Relaxed point defects in CaSnTi2O6 (Pmc21)

Each is one defect in a periodic cell, named by the atoms that it adds and removes. Nearby atoms may have rearranged, and its site needn't be the most stable one. Unless it was free, the lattice is the bulk crystal's, which may come from another functional.

O in place of one Ti atom (Ca8O49Sn8Ti15, charge -4), loosely relaxed in r2SCAN:
80
Lattice="-7.7036 5.5159 -5.6221 -7.7036 5.5159 5.6221 7.7036 5.5159 -5.6221" pbc="T T T"
O -2.005 11.208 -9.579
Ti -1.871 9.626 -8.58
Ti 1.894 9.63 -8.608
O -3.84 9.57 -8.345
O 0 10.01 -8.29
O 1.566 8.106 -7.164
O -1.616 8.133 -7.106
O -5.623 10.864 -6.97
O -2.024 10.852 -6.779
Sn -3.893 9.899 -6.038
Ca -0.002 9.59 -5.929
Ti -5.831 6.912 -5.803
Ti 1.84 6.895 -5.787
Ti -1.951 6.882 -5.715
O -7.695 6.43 -5.565
O -0.007 6.496 -5.567
Ti -5.866 12.361 -5.637
O -3.851 7.008 -5.502
O -7.759 12.023 -5.507
O 3.876 6.991 -5.415
O -3.839 12.329 -5.364
O -5.795 10.638 -4.579
O -6.045 8.128 -4.399
O -9.214 8.369 -4.359
O -6.142 14.085 -4.444
O -1.494 8.407 -4.331
O 1.555 8.409 -4.311
O -9.294 13.916 -4.311
O -1.983 5.672 -4.03
O 2.011 5.701 -4.003
O -9.844 11.186 -4.021
O -1.903 11.213 -3.959
O -5.646 5.682 -3.904
O -5.843 11.778 -3.711
Sn 3.836 6.689 -3.226
Sn -4.415 7.449 -3.181
Ca -7.688 6.904 -3.134
Ca 0.017 6.853 -3.094
Sn -3.734 12.113 -3.078
Ti 1.843 4.139 -2.976
Ti -1.901 4.182 -3.034
Ti -9.529 9.606 -2.979
Ti -1.772 9.614 -2.974
Ca -7.913 12.379 -2.975
Ti 1.897 9.548 -2.886
O -0.009 4.494 -2.668
O -3.677 9.672 -2.72
O -7.855 10.074 -2.702
O -3.838 3.875 -2.63
O -11.579 9.461 -2.604
O 0.056 10.048 -2.607
O 1.557 2.582 -1.567
O -1.557 2.579 -1.5
O -6.118 7.904 -1.515
O -9.249 8.092 -1.504
O -1.553 8.097 -1.533
O 1.565 8.06 -1.516
O -2.077 5.322 -1.203
O -9.828 10.873 -1.181
O -5.624 5.227 -1.111
O -13.304 10.744 -1.109
O -2.035 10.819 -1.136
O -5.613 10.879 -1.085
Sn -3.828 4.183 -0.456
Ca -7.543 9.63 -0.479
Sn -3.903 9.77 -0.546
Sn -11.557 9.756 -0.387
Ca 0.007 9.608 -0.28
Ti -1.837 1.378 -0.154
Ca 0.079 4.108 -0.183
Ti -1.901 6.874 -0.192
Ti -5.83 6.817 -0.113
Ti -9.527 6.901 -0.121
O -7.694 6.442 0.146
O -3.864 6.992 0.165
O -9.252 8.391 1.289
O -6.136 8.403 1.267
O -5.634 5.664 1.715
Sn -3.873 6.729 2.39
Ca -7.683 6.907 2.54

O in place of one Ti atom (Ca8O49Sn8Ti15, charge -6), loosely relaxed in r2SCAN:
80
Lattice="-7.7036 5.5159 -5.6221 -7.7036 5.5159 5.6221 7.7036 5.5159 -5.6221" pbc="T T T"
O -1.905 11.151 -9.551
Ti 1.883 9.389 -8.715
Ti -1.906 9.557 -8.557
O -3.825 9.62 -8.412
O 0.069 9.818 -8.319
O -1.607 8.157 -7.079
O -5.622 10.816 -6.914
O 1.838 8.297 -6.832
O -2.023 10.892 -6.8
Ca 0.005 9.61 -5.903
Sn -4.007 9.867 -5.874
Ti -5.858 6.861 -5.813
Ti -1.936 6.846 -5.729
O -7.695 6.432 -5.601
O 0.042 6.513 -5.584
Ti 1.871 6.905 -5.636
O -3.831 12.7 -5.642
O -3.824 6.917 -5.506
Ti -5.825 12.58 -5.489
O -7.712 12.042 -5.426
O 3.908 6.934 -5.346
Ca -7.323 9.73 -5.299
O -5.853 14.498 -5.021
O -5.377 10.903 -4.484
O -5.953 8.107 -4.38
O -9.202 8.317 -4.383
O -1.479 8.376 -4.327
O 1.508 8.383 -4.262
O -9.331 13.866 -4.295
O -1.938 5.648 -4.051
O -2.025 11.155 -4.068
O 1.99 5.685 -3.975
O -5.689 5.644 -3.912
O -6.067 12.96 -3.463
Sn -4.37 7.206 -3.173
Ti -1.909 4.133 -3.051
Sn 3.875 6.513 -3.121
Ca -7.656 6.785 -3.106
Ca -0.016 6.838 -3.051
Ti -9.548 9.496 -2.988
Ti -1.816 9.645 -3.033
Ti 1.78 4.112 -2.896
O -7.804 10.006 -2.913
Sn -4.313 11.791 -2.899
Ca -8.113 12.257 -2.926
Ti 1.892 9.504 -2.847
O -3.859 3.854 -2.718
O -0.025 4.456 -2.681
O -11.569 9.416 -2.595
O -3.686 9.491 -2.639
O 0.012 10.091 -2.649
O -1.629 2.51 -1.58
O 1.494 8.034 -1.624
O 1.572 2.581 -1.538
O -6.131 7.946 -1.497
O -9.187 8.108 -1.548
O -1.541 8.06 -1.513
O -2.079 5.314 -1.266
O -9.624 10.932 -1.285
O -5.618 5.312 -1.171
O -13.283 10.812 -1.243
O -5.577 10.943 -1.172
O -2.058 10.776 -1.113
Ca -7.535 9.633 -0.568
Sn -3.967 4.11 -0.534
Sn -3.889 9.678 -0.499
Ca -0.129 9.617 -0.345
Sn -11.629 9.758 -0.303
Ti -1.877 1.391 -0.192
Ti -1.9 6.789 -0.217
Ti -5.866 6.828 -0.111
Ti -9.622 6.915 -0.113
O -7.697 6.431 0.161
O -3.848 7.032 0.152
O -9.198 8.399 1.249
O -6.133 8.38 1.309
O -5.602 5.614 1.647
O -2.191 5.576 1.552
Sn -3.9 6.677 2.346
Ca -7.737 6.908 2.513

O in place of one Ti atom (Ca8O49Sn8Ti15, charge +1, atomic moments summing to 0.8 μB), loosely relaxed in r2SCAN:
80
Lattice="-7.7036 5.5159 -5.6221 -7.7036 5.5159 5.6221 7.7036 5.5159 -5.6221" pbc="T T T"
O -2.005 11.193 -9.637
Ti -1.922 9.597 -8.579
Ti 1.827 9.587 -8.545
O 0.043 10.027 -8.36
O -1.531 8.187 -7.158
O 1.589 8.082 -7.073
O -1.879 10.953 -6.927
O -5.667 10.849 -6.643
Ca 0.014 9.639 -5.942
Ti 5.654 6.736 -5.757
Ti -5.924 6.991 -5.833
Ti -1.868 6.998 -5.803
Ti -5.856 12.46 -5.737
Ti 1.871 6.915 -5.643
O -3.713 12.738 -5.618
O -0.027 6.491 -5.506
O 3.825 7.097 -5.352
O -3.823 7.252 -5.398
O -7.709 12 -5.437
Sn -4.132 9.936 -5.248
O -6.031 8.909 -4.845
O -9.302 8.401 -4.416
O -1.407 8.526 -4.337
O 1.549 8.491 -4.298
O -9.222 13.91 -4.313
O -6.163 13.952 -4.341
O -5.408 5.491 -4.004
O -5.981 7.774 -3.975
O -2.166 5.812 -3.913
O -5.151 11.591 -3.915
O 1.967 5.811 -3.816
O -2.147 11.311 -3.757
Sn -3.535 12.766 -3.528
Sn -3.988 6.898 -3.342
Sn 3.841 6.628 -3.081
Ca -7.881 6.859 -3.09
Ca 0.024 6.91 -3.078
Ti -9.547 9.657 -3.064
Ca -7.539 12.387 -3.028
Ti 1.933 4.094 -2.942
O 3.852 4.123 -2.862
Ti -1.863 4.265 -2.932
O -3.663 8.994 -2.903
Ti -1.719 9.593 -2.897
O -7.887 10.176 -2.812
O -3.875 3.535 -2.674
O -0.083 4.501 -2.664
O -11.604 9.49 -2.618
O 0.034 10.18 -2.589
O 1.536 2.585 -1.695
O -1.789 2.373 -1.57
O -9.183 8.207 -1.572
O -1.424 8.103 -1.532
O 1.578 8.174 -1.492
O -5.964 8.154 -1.338
O -5.54 5.337 -1.163
O -2.191 5.324 -1.202
O -13.236 10.954 -1.206
O -9.878 11.007 -1.226
Sn -4.23 9.337 -1.004
O -2.493 10.562 -1.042
O -5.526 10.815 -0.896
Ca -7.6 9.694 -0.503
Sn -11.547 9.823 -0.402
Sn -3.836 4.137 -0.256
Ca -0.173 4.16 -0.303
Ti -9.521 6.924 -0.324
Ca 0.024 9.631 -0.187
Ti -5.856 6.835 -0.071
Ti -1.855 6.963 -0.098
O -0.022 0.966 0.01
O -3.782 7.607 0.017
O -7.676 6.516 0.181
O -6.132 8.525 1.277
O -2.333 5.697 1.449
O -9.433 8.403 1.373
O -5.485 5.761 1.612
Ca -7.732 7.004 2.543
Sn -3.831 6.8 2.576
Ti -5.773 4.142 2.706

O in place of one Ti atom (Ca8O49Sn8Ti15, charge +3, atomic moments summing to 0.8 μB), loosely relaxed in r2SCAN:
80
Lattice="-7.7036 5.5159 -5.6221 -7.7036 5.5159 5.6221 7.7036 5.5159 -5.6221" pbc="T T T"
O -1.94 11.177 -9.636
Ti -1.898 9.579 -8.564
Ti 1.817 9.602 -8.562
O 0.018 9.997 -8.263
O -1.582 8.092 -7.15
O 1.666 8.068 -7.106
O -1.951 10.945 -6.866
O -5.598 10.943 -6.665
Ca 0.005 9.622 -5.934
Ti -5.918 6.85 -5.841
Ti 5.615 6.651 -5.732
Ti 1.87 6.878 -5.674
Ti -1.901 7.001 -5.72
Ti -5.846 12.505 -5.711
O -3.76 13.27 -5.59
O -0.032 6.496 -5.531
O -3.833 7.225 -5.385
O -7.683 12.022 -5.417
O 3.824 7.022 -5.296
Sn -4.157 9.909 -5.242
O -1.429 8.512 -4.353
O -6.036 9.32 -4.428
O -6.216 14.027 -4.356
O 1.521 8.478 -4.33
O -9.248 13.881 -4.282
O -6.022 7.91 -4.153
O -5.587 5.618 -3.992
O -4.97 11.737 -4.026
O -2.129 11.317 -3.897
O 1.948 5.777 -3.83
O -2.147 5.907 -3.838
Sn -3.393 12.843 -3.376
Sn -4.083 6.949 -3.333
Ti -9.551 9.59 -3.167
Ca -7.783 6.848 -3.107
Ca 0.045 6.902 -3.059
Sn 3.838 6.554 -3.044
Ti 1.862 9.626 -2.981
Ca -7.556 12.421 -3.005
Ti 1.934 4.111 -2.933
O 3.863 4.139 -2.881
Ti -1.858 4.354 -2.947
O -3.65 8.998 -2.895
Ti -1.748 9.605 -2.934
O -3.88 3.723 -2.807
O -11.572 9.403 -2.694
O -7.991 10.242 -2.737
O -0.058 4.455 -2.617
O 0.035 10.178 -2.612
O -2.052 2.173 -1.732
O -9.208 8.154 -1.623
O 1.601 2.606 -1.523
O -1.432 8.075 -1.542
O 1.602 8.181 -1.523
O -5.945 8.12 -1.362
O -2.145 5.289 -1.181
O -5.535 5.33 -1.141
Sn -4.236 9.314 -0.991
O -2.494 10.502 -1.044
O -13.146 10.704 -1.029
O -9.941 10.768 -0.907
O -5.538 10.789 -0.917
Sn -11.512 9.601 -0.692
Ca -7.643 9.679 -0.502
Sn -3.824 4.112 -0.315
Ca -0.027 4.175 -0.267
Ti -9.474 6.915 -0.307
O -0.039 0.91 -0.151
Ca -0.032 9.586 -0.216
Ti -5.839 6.818 -0.069
Ti -1.826 6.921 -0.124
O -3.79 7.58 0.069
O -7.675 6.541 0.153
O -1.51 2.864 1.102
O -9.389 8.482 1.35
O -6.094 8.463 1.345
O -2.358 5.663 1.42
O -5.509 5.742 1.646
Sn -3.805 6.91 2.431
Ca -7.73 7.04 2.566

O in place of one Ti atom (Ca8O49Sn8Ti15, charge -1, atomic moments summing to 0.8 μB), loosely relaxed in r2SCAN:
80
Lattice="-7.7036 5.5159 -5.6221 -7.7036 5.5159 5.6221 7.7036 5.5159 -5.6221" pbc="T T T"
O -1.976 11.205 -9.572
Ti -1.89 9.568 -8.596
Ti 1.784 9.614 -8.631
O -3.869 9.631 -8.33
O -0.044 9.98 -8.238
O -1.608 8.127 -7.161
O 1.607 8.11 -7.064
O -2.103 10.849 -6.732
O -5.614 10.852 -6.719
Ti -5.863 6.89 -5.875
Ca -0.004 9.573 -5.893
Sn -3.879 9.806 -5.897
Ti -1.883 6.882 -5.814
Ti -5.776 12.499 -5.787
Ti 5.744 6.753 -5.746
Ti 1.87 6.902 -5.68
O -0.016 6.525 -5.576
O -3.853 6.854 -5.561
O -7.726 11.99 -5.502
O -3.795 12.705 -5.436
O 3.821 6.977 -5.325
Ca -7.314 9.694 -5.309
O -9.272 8.383 -4.473
O -5.98 8.06 -4.397
O -1.555 8.452 -4.368
O -6.224 13.868 -4.358
O 1.535 8.432 -4.32
O -5.456 11.12 -4.311
O -9.307 13.901 -4.335
O -5.85 5.52 -4.103
O -1.917 5.703 -4.056
O -2.136 11.266 -3.875
O 1.942 5.776 -3.809
Sn -3.368 12.819 -3.356
Ca -7.696 6.904 -3.179
Sn -4.314 7.203 -3.245
Sn 3.849 6.652 -3.131
Ca 0.008 6.932 -3.108
Ti -9.587 9.628 -3.101
O -5.086 11.753 -3.056
Ti 1.843 4.115 -2.95
Ti -1.827 4.338 -2.956
Ti -1.841 9.595 -2.964
O -7.859 10.1 -2.955
Ca -7.532 12.371 -3.001
Ti 1.907 9.639 -2.948
O -3.92 3.723 -2.794
O -3.697 9.241 -2.652
O -0.008 10.087 -2.691
O -0.044 4.437 -2.556
O -11.591 9.479 -2.644
O -2.036 2.227 -1.744
O 1.618 2.615 -1.573
O -9.194 8.094 -1.608
O -1.476 8.058 -1.552
O 1.543 8.117 -1.566
O -6.145 7.967 -1.5
O -2.228 5.32 -1.282
O -9.732 10.858 -1.272
O -5.599 5.27 -1.207
O -13.373 10.761 -1.224
O -2.216 10.617 -1.02
O -5.643 10.741 -0.817
Sn -4.032 9.531 -0.661
Ca -7.62 9.661 -0.581
Sn -3.874 4.115 -0.433
Sn -11.536 9.927 -0.399
Ca 0.001 9.622 -0.305
Ti -5.859 6.821 -0.17
Ti -9.509 6.934 -0.247
Ti -1.819 6.852 -0.199
O -0.079 0.994 -0.14
O -3.885 7.313 0.073
O -7.724 6.451 0.168
O -9.377 8.366 1.34
O -6.159 8.465 1.287
O -2.295 5.637 1.428
O -5.577 5.706 1.611
Sn -3.851 6.841 2.33
Ca -7.69 6.922 2.554

O in place of one Ti atom (Ca8O49Sn8Ti15, charge -3, atomic moments summing to 0.8 μB), loosely relaxed in r2SCAN:
80
Lattice="-7.7036 5.5159 -5.6221 -7.7036 5.5159 5.6221 7.7036 5.5159 -5.6221" pbc="T T T"
O -2.024 11.189 -9.603
Ti -1.877 9.61 -8.584
Ti 1.889 9.629 -8.571
O -3.848 9.565 -8.336
O -0.005 10.01 -8.295
O 1.565 8.096 -7.179
O -1.631 8.151 -7.091
O -5.626 10.877 -6.962
O -2.034 10.878 -6.8
Sn -3.886 9.901 -6.052
Ca -0.008 9.592 -5.923
Ti -5.872 6.904 -5.837
Ti 1.845 6.876 -5.799
Ti -1.948 6.895 -5.691
O -7.702 6.39 -5.567
O -0.01 6.481 -5.581
Ti -5.85 12.372 -5.638
O -7.741 12.037 -5.49
O 3.874 7.019 -5.44
O -3.87 7.097 -5.371
O -3.831 12.407 -5.379
O -5.742 10.682 -4.537
O -6.103 14.153 -4.452
O -6.126 8.171 -4.431
O -9.225 8.357 -4.361
O -1.458 8.405 -4.325
O 1.56 8.41 -4.319
O -9.298 13.901 -4.307
O -1.995 5.69 -4.003
O 2.02 5.703 -4.015
O -9.838 11.177 -4.02
O -1.941 11.183 -3.979
O -5.617 5.751 -3.793
O -5.829 11.857 -3.707
Sn -4.564 7.551 -3.254
Sn 3.838 6.69 -3.236
Ca 0.033 6.849 -3.088
Ca -7.73 6.882 -3.133
Sn -3.7 12.307 -3.116
Ti 1.85 4.135 -2.996
Ti -1.89 4.202 -3.015
Ti -9.533 9.593 -2.985
Ti -1.761 9.607 -2.98
Ti 1.899 9.535 -2.895
Ca -7.919 12.359 -2.946
O 0 4.485 -2.678
O -3.687 9.386 -2.712
O -7.861 10.066 -2.689
O -3.833 3.82 -2.615
O -11.581 9.473 -2.603
O 0.057 10.051 -2.605
O 1.546 2.566 -1.586
O -5.991 7.85 -1.594
O -1.563 2.552 -1.502
O -9.255 8.116 -1.502
O -1.535 8.068 -1.531
O 1.573 8.078 -1.523
O -2.057 5.296 -1.193
O -2.094 10.807 -1.188
O -9.872 10.923 -1.175
O -5.625 5.182 -1.069
O -13.279 10.769 -1.092
O -5.592 10.864 -1.102
Ca -7.521 9.612 -0.484
Sn -3.907 9.725 -0.534
Sn -3.798 4.153 -0.414
Sn -11.548 9.74 -0.375
Ca -0.007 9.574 -0.287
Ti -1.856 1.353 -0.165
Ca 0.099 4.128 -0.154
Ti -1.881 6.861 -0.185
Ti -5.798 6.771 -0.11
Ti -9.529 6.909 -0.133
O -7.685 6.478 0.115
O -3.855 6.968 0.153
O -6.129 8.415 1.24
O -9.286 8.374 1.316
O -5.644 5.676 1.709
Sn -3.861 6.708 2.404
Ca -7.69 6.909 2.515

O in place of one Ti atom (Ca8O49Sn8Ti15, charge -5, atomic moments summing to 0.8 μB), loosely relaxed in r2SCAN:
80
Lattice="-7.7036 5.5159 -5.6221 -7.7036 5.5159 5.6221 7.7036 5.5159 -5.6221" pbc="T T T"
O -1.906 11.159 -9.541
Ti 1.918 9.364 -8.719
Ti -1.88 9.556 -8.573
O -3.812 9.602 -8.4
O 0.081 9.757 -8.336
O -1.623 8.142 -7.096
O -5.568 10.875 -6.977
O 1.837 8.304 -6.867
O -2.036 10.881 -6.767
Sn -3.947 9.788 -6.005
Ca 0.015 9.596 -5.915
Ti -5.858 6.868 -5.804
Ti -1.935 6.831 -5.742
O -3.835 12.746 -5.655
O -7.705 6.444 -5.616
O 0.06 6.531 -5.626
Ti 1.891 6.953 -5.649
O -3.83 6.887 -5.507
Ti -5.787 12.56 -5.54
O 3.907 6.971 -5.354
O -7.695 12.047 -5.414
Ca -7.321 9.711 -5.326
O -5.912 14.464 -5.001
O -5.363 10.829 -4.569
O -9.199 8.335 -4.372
O -5.982 8.07 -4.348
O -1.495 8.413 -4.339
O 1.515 8.386 -4.273
O -9.334 13.875 -4.319
O -1.915 5.665 -4.052
O 1.997 5.662 -4.027
O -2.23 11.215 -3.958
O -5.679 5.615 -3.9
O -5.887 12.882 -3.464
Sn 3.858 6.531 -3.111
Ca -7.657 6.787 -3.106
Ca -0.002 6.847 -3.068
Sn -4.393 7.187 -3.15
Ti -1.907 4.149 -3.048
Ti -9.534 9.528 -2.981
Ti -1.819 9.621 -3.005
Sn -4.356 11.525 -2.965
Ti 1.773 4.13 -2.907
Ti 1.912 9.523 -2.852
O -7.79 10.028 -2.901
Ca -8.041 12.29 -2.941
O -3.84 3.858 -2.705
O -0.021 4.466 -2.656
O -0.03 10.11 -2.694
O -11.575 9.422 -2.592
O -3.743 9.475 -2.596
O -1.657 2.518 -1.579
O 1.487 8.05 -1.639
O 1.581 2.619 -1.5
O -6.168 7.932 -1.467
O -9.184 8.102 -1.535
O -1.552 8.087 -1.526
O -2.072 5.332 -1.254
O -9.633 10.907 -1.27
O -5.638 5.315 -1.151
O -13.327 10.799 -1.238
O -5.51 10.983 -1.223
O -2.101 10.79 -1.098
Ca -7.524 9.65 -0.564
Sn -3.946 4.155 -0.515
Ca -0.12 9.641 -0.36
Sn -3.873 9.672 -0.42
Sn -11.648 9.775 -0.29
Ti -1.884 1.411 -0.177
Ti -1.883 6.804 -0.204
Ti -5.898 6.819 -0.079
Ti -9.628 6.943 -0.104
O -7.74 6.393 0.235
O -3.85 7.035 0.15
O -9.2 8.417 1.253
O -6.143 8.369 1.328
O -2.175 5.601 1.565
O -5.595 5.615 1.657
Sn -3.893 6.7 2.346
Ca -7.76 6.936 2.555

O in place of one Sn atom (Ca8O49Sn7Ti16, charge +2), loosely relaxed in r2SCAN:
80
Lattice="-7.7036 5.5159 -5.6221 -7.7036 5.5159 5.6221 7.7036 5.5159 -5.6221" pbc="T T T"
O -2.066 11.154 -9.483
Ti -1.887 9.527 -8.582
Ti 1.833 9.648 -8.62
O 0.01 10.026 -8.282
O -3.834 9.404 -8.046
O -1.47 8.084 -7.141
O 1.652 8.128 -7.059
O -5.507 10.637 -6.435
O -2.19 10.643 -6.367
Sn -3.848 9.561 -5.87
Ca 0.056 9.609 -5.86
Ti 5.787 6.759 -5.77
Ti -5.918 6.851 -5.826
Ti -1.726 6.867 -5.779
Ti 2.041 6.912 -5.742
Ti -5.896 12.409 -5.721
O -3.873 7.487 -5.564
O 0.054 6.449 -5.461
O -7.701 6.43 -5.443
O -3.861 12.644 -5.32
O 3.935 7.255 -5.189
O -6.224 8.436 -4.4
O -6.215 13.976 -4.371
O 1.605 8.349 -4.318
O -9.225 8.393 -4.285
O -1.546 8.44 -4.329
O -9.304 13.895 -4.326
O -9.768 11.159 -4.06
O -5.467 5.668 -4.03
O -2.203 5.66 -4.02
O 2.142 5.614 -3.943
O -5.716 11.469 -3.82
O -3.888 9.669 -3.72
O -2.09 11.521 -3.68
Sn -3.815 6.943 -3.279
Sn -3.926 12.347 -3.275
Sn 3.885 6.72 -3.086
Ca -7.734 6.887 -3.079
Ca 0.029 6.91 -3.087
Ca -7.747 12.381 -3.083
Ti 1.923 4.031 -2.986
Ti -1.813 4.103 -2.979
Ti -9.567 9.609 -3.007
Ti -5.868 9.581 -3.048
Ti 1.906 9.612 -3.004
Ti -1.853 9.668 -2.919
O -3.857 3.363 -2.771
O -0.015 10.011 -2.802
O 0.018 4.512 -2.69
O -11.554 9.47 -2.672
O -7.695 10.005 -2.735
O -1.62 8.146 -1.589
O -6.073 8.154 -1.616
O 1.488 2.547 -1.547
O -1.632 2.56 -1.477
O -9.321 8.055 -1.492
O 1.593 8.062 -1.521
O -4.433 11.351 -1.404
O -2.176 5.343 -1.3
O -5.507 5.367 -1.3
O -5.806 10.873 -1.347
O -13.359 10.833 -1.218
O -1.994 10.794 -1.163
O -9.75 10.857 -1.177
Sn -3.812 4.132 -0.375
Sn -11.535 9.688 -0.423
Ca -0.07 4.074 -0.29
Ca -7.675 9.579 -0.283
Ca -0.049 9.596 -0.309
Ti -5.739 6.917 -0.247
Ti -1.95 6.92 -0.236
Ti -9.526 6.91 -0.064
O -7.674 6.49 0.047
O -0.041 6.485 0.006
O -3.849 7.068 0.156
O -9.18 8.463 1.242
O -6.09 8.382 1.283
O -5.622 5.623 1.556
Sn -3.839 6.707 2.379
Ca -7.667 6.886 2.539

O in place of one Sn atom (Ca8O49Sn7Ti16, charge +4), loosely relaxed in r2SCAN:
80
Lattice="-7.7036 5.5159 -5.6221 -7.7036 5.5159 5.6221 7.7036 5.5159 -5.6221" pbc="T T T"
O -2.144 11.192 -9.561
Ti 1.777 9.619 -8.653
Ti -1.913 9.573 -8.604
O -0.01 10.085 -8.289
O -3.834 9.435 -8.072
O -1.508 8.096 -7.156
O 1.56 8.094 -7.113
O -5.505 10.648 -6.465
O -2.191 10.654 -6.424
Sn -3.847 9.607 -5.858
Ca 0.042 9.608 -5.869
Ti 5.864 6.768 -5.789
Ti -5.874 6.89 -5.836
Ti -1.767 6.893 -5.789
Ti 1.934 6.937 -5.76
Ti -5.918 12.401 -5.71
O -7.692 6.466 -5.466
O 0.03 6.465 -5.467
O -3.868 7.54 -5.543
O 3.901 7.691 -5.379
O -3.865 12.576 -5.291
O -6.199 8.447 -4.397
O -6.256 13.978 -4.392
O -9.233 8.415 -4.296
O 1.585 8.373 -4.342
O -1.564 8.465 -4.328
O -9.313 13.906 -4.34
O 2.203 5.65 -3.986
O -5.474 5.664 -3.975
O -2.204 5.665 -3.964
O -9.785 11.165 -4.02
O -5.791 11.451 -3.798
O -3.881 9.813 -3.696
O -1.995 11.504 -3.707
Sn -3.909 12.137 -3.288
Sn -3.827 6.927 -3.24
Sn 3.876 6.785 -3.063
Ca -7.743 6.928 -3.081
Ca 0.025 6.952 -3.082
Ca -7.789 12.368 -3.069
Ti -1.735 4.087 -3.017
Ti 1.961 4.068 -3.015
Ti -9.588 9.605 -2.999
Ti -5.895 9.58 -3.029
Ti 1.917 9.608 -3.003
Ti -1.829 9.659 -2.919
O 0.005 9.972 -2.755
O -3.878 3.245 -2.749
O 0.04 4.564 -2.701
O -11.553 9.457 -2.674
O -7.697 9.968 -2.684
O 1.519 2.561 -1.564
O -6.053 8.053 -1.607
O -1.65 8.099 -1.572
O -1.611 2.591 -1.501
O -9.346 8.035 -1.488
O 1.627 8.038 -1.52
O -5.755 10.797 -1.287
O -4.441 11.398 -1.285
O -2.305 5.175 -1.158
O -13.321 10.849 -1.19
O -1.982 10.823 -1.178
O -9.791 10.87 -1.155
O -5.336 5.132 -1.137
Sn -3.785 3.882 -0.769
Sn -11.54 9.655 -0.399
Ca -0.056 4.081 -0.287
Ca -7.675 9.587 -0.288
Ca -0.034 9.609 -0.325
Ti -5.707 6.938 -0.171
Ti -1.978 6.962 -0.157
Ti -9.502 6.892 -0.057
O -7.644 6.464 0.024
O -0.068 6.47 -0.018
O -3.849 7.109 0.183
O -9.139 8.464 1.228
O -6.073 8.384 1.26
O -5.599 5.63 1.595
Sn -3.836 6.692 2.454
Ca -7.617 6.858 2.541

O in place of one Sn atom (Ca8O49Sn7Ti16, charge -2), loosely relaxed in r2SCAN:
80
Lattice="-7.7036 5.5159 -5.6221 -7.7036 5.5159 5.6221 7.7036 5.5159 -5.6221" pbc="T T T"
O -2.036 11.204 -9.647
Ti -1.869 9.633 -8.637
Ti 1.84 9.575 -8.555
O -3.844 9.556 -8.301
O -0.009 10.029 -8.319
O -1.578 8.121 -7.153
O 1.619 8.237 -7.107
O -5.662 10.796 -6.765
O -2.019 10.842 -6.813
Sn -3.829 9.776 -6.065
Ti 5.778 6.782 -5.856
Ca 0.021 9.656 -5.89
Ti -5.853 6.881 -5.793
Ti -1.85 6.925 -5.772
Ti -5.842 12.388 -5.792
Ti 1.925 6.851 -5.694
O 0.034 6.513 -5.557
O -7.709 6.494 -5.541
O -7.702 12.044 -5.518
O -3.835 12.497 -5.499
O -3.848 6.95 -5.443
O 3.872 7.126 -5.419
O -6.155 8.399 -4.391
O -9.251 13.945 -4.35
O -9.253 8.434 -4.311
O -1.548 8.396 -4.343
O 1.601 8.416 -4.347
O -6.127 13.906 -4.311
O -5.634 11.175 -4.072
O -5.687 5.686 -3.972
O -1.995 5.677 -3.972
O -9.718 11.24 -3.962
O -2.029 11.185 -4.006
O 2.023 5.835 -3.782
Sn -3.833 12.229 -3.259
Sn -3.862 6.645 -3.218
Sn 3.906 6.807 -3.22
Ca -7.702 6.884 -3.138
Ca -0.017 6.91 -3.089
Ca -7.661 12.369 -3.067
Ti -1.848 4.093 -2.957
Ti 1.881 4.14 -2.969
Ti -9.515 9.639 -2.98
Ti -5.751 9.566 -3.032
Ti 1.842 9.642 -2.983
O -3.847 9.455 -2.904
Ti -1.968 9.59 -2.927
O 0.003 4.499 -2.677
O -7.675 10.014 -2.689
O 0.021 9.996 -2.727
O -3.84 4.106 -2.634
O -11.537 9.576 -2.637
O -6.142 8.134 -1.583
O -5.558 11.155 -1.643
O -1.594 2.611 -1.521
O 1.589 2.586 -1.535
O -9.276 8.126 -1.511
O -1.54 8.118 -1.547
O 1.598 8.109 -1.523
O -2.012 10.854 -1.279
O -5.65 5.406 -1.155
O -13.37 10.817 -1.171
O -2.033 5.353 -1.142
O -9.724 10.843 -1.141
Sn -3.872 4.275 -0.416
Sn -11.54 9.788 -0.446
O -5.48 10.486 -0.365
Ca -0.03 4.105 -0.282
Ca -7.734 9.618 -0.266
Ca -0.011 9.632 -0.317
Ti -9.553 6.887 -0.169
Ti -1.889 6.947 -0.168
Ti -5.794 6.995 -0.184
O -7.683 6.559 0.112
O -3.839 7.066 0.199
O -9.276 8.406 1.301
O -6.129 8.45 1.3
O -5.654 5.712 1.649
Sn -3.842 6.73 2.392
Ca -7.708 6.863 2.524
